Relaxed structures: P63/mmc Ti(0001) on 4H SiC(0001)B

4 cells of Ti(0001) on 4 of SiC(0001)B, with [2-1-10] along [11-20]; the film is strained by +4.9% and +4.9% in the plane and −3.5% along its normal. The learned potential PET-MAD placed the film on the substrate, for up to three pairs of terminations. DFT then relaxed up to 6 Å on each side of the interface, with the rest of the substrate held and the rest of the film rigid, and the same atoms of each slab alone.

The interface (C40Si40Ti20), relaxed in r2SCAN+rVV10:
100
Lattice="6.1479 0 0 3.074 5.3243 0 0 0 48" pbc="T T F"
C 7.685 4.431 6.608
Si 4.61 0.685 7.719
Si 2.901 3.646 7.719
Si 6.318 3.648 7.722
C 4.608 2.66 8.077
Si 1.534 0.886 8.296
C 0.013 0.008 8.557
C 3.054 0.009 8.558
C 1.534 2.643 8.559
Si 4.61 2.663 10.245
Si 7.682 2.668 10.432
Si 6.152 5.321 10.432
Si 9.212 5.32 10.432
C 3.091 1.785 10.983
C 6.128 1.784 10.982
C 4.608 4.417 10.983
C 7.682 4.436 11.02
Si 3.074 1.775 12.894
Si 6.148 1.775 12.894
Si 4.611 4.437 12.894
Si 7.685 4.437 12.894
C 0 0 13.525
C 3.074 0 13.525
C 1.537 2.662 13.525
C 4.611 2.662 13.525
Si 0 0 15.411
Si 3.074 0 15.411
Si 1.537 2.662 15.411
Si 4.611 2.662 15.411
C 1.537 0.887 16.034
C 4.611 0.887 16.034
C 3.074 3.549 16.034
C 6.148 3.549 16.034
Si 1.537 0.887 17.926
Si 4.611 0.887 17.926
Si 3.074 3.549 17.926
Si 6.148 3.549 17.926
C 0 0 18.556
C 3.074 0 18.556
C 1.537 2.662 18.556
C 4.611 2.662 18.556
Si 0 0 20.442
Si 3.074 0 20.442
Si 1.537 2.662 20.442
Si 4.611 2.662 20.442
C 3.074 1.775 21.065
C 6.148 1.775 21.065
C 4.611 4.437 21.065
C 7.685 4.437 21.065
Si 3.074 1.775 22.957
Si 6.148 1.775 22.957
Si 4.611 4.437 22.957
Si 7.685 4.437 22.957
C 0 0 23.588
C 3.074 0 23.588
C 1.537 2.662 23.588
C 4.611 2.662 23.588
Si 0 0 25.473
Si 3.074 0 25.473
Si 1.537 2.662 25.473
Si 4.611 2.662 25.473
C 1.537 0.887 26.111
C 4.611 0.886 26.094
C 3.073 3.55 26.094
C 6.149 3.55 26.093
Si 1.537 0.887 28.019
Si 4.611 0.881 27.982
Si 3.068 3.553 27.982
Si 6.153 3.553 27.981
C 4.611 2.662 28.589
C 7.684 2.677 28.623
C 6.16 5.317 28.623
C 9.209 5.317 28.623
Si 4.61 2.662 30.444
Si 7.682 2.717 30.519
Si 6.194 5.295 30.519
Si 9.174 5.297 30.519
C 3.076 1.776 31.107
C 6.144 1.776 31.112
C 4.609 4.434 31.111
Ti 4.609 0.897 32.482
Ti 3.081 3.543 32.482
Ti 6.14 3.545 32.481
Ti 1.532 0.885 32.567
Ti 4.611 2.662 34.749
Ti 7.684 2.679 34.766
Ti 6.163 5.315 34.766
Ti 9.202 5.312 34.766
Ti 1.541 0.887 36.968
Ti 4.615 0.887 36.968
Ti 3.078 3.549 36.968
Ti 6.152 3.549 36.968
Ti 0.006 0.001 39.239
Ti 3.08 0.001 39.239
Ti 1.543 2.663 39.239
Ti 4.617 2.663 39.239
Ti 1.527 0.885 41.333
Ti 4.601 0.885 41.333
Ti 3.064 3.547 41.333
Ti 6.138 3.547 41.333

The strained slab of P63/mmc Ti(0001) alone (Ti20), relaxed in r2SCAN+rVV10:
20
Lattice="6.1479 0 0 3.074 5.3243 0 0 0 22.4" pbc="T T F"
Ti 1.541 0.878 6.845
Ti 3.087 3.553 6.85
Ti 6.144 3.552 6.849
Ti 4.619 0.89 6.856
Ti 1.533 2.649 8.92
Ti 4.608 2.651 8.931
Ti 3.071 5.312 8.93
Ti 6.143 5.315 8.928
Ti 1.54 0.881 11.2
Ti 4.614 0.881 11.2
Ti 3.077 3.543 11.2
Ti 6.151 3.543 11.2
Ti 1.542 2.658 13.471
Ti 4.616 2.658 13.471
Ti 3.079 5.32 13.471
Ti 6.153 5.32 13.471
Ti 1.526 0.879 15.566
Ti 4.6 0.879 15.566
Ti 3.063 3.542 15.566
Ti 6.137 3.542 15.566
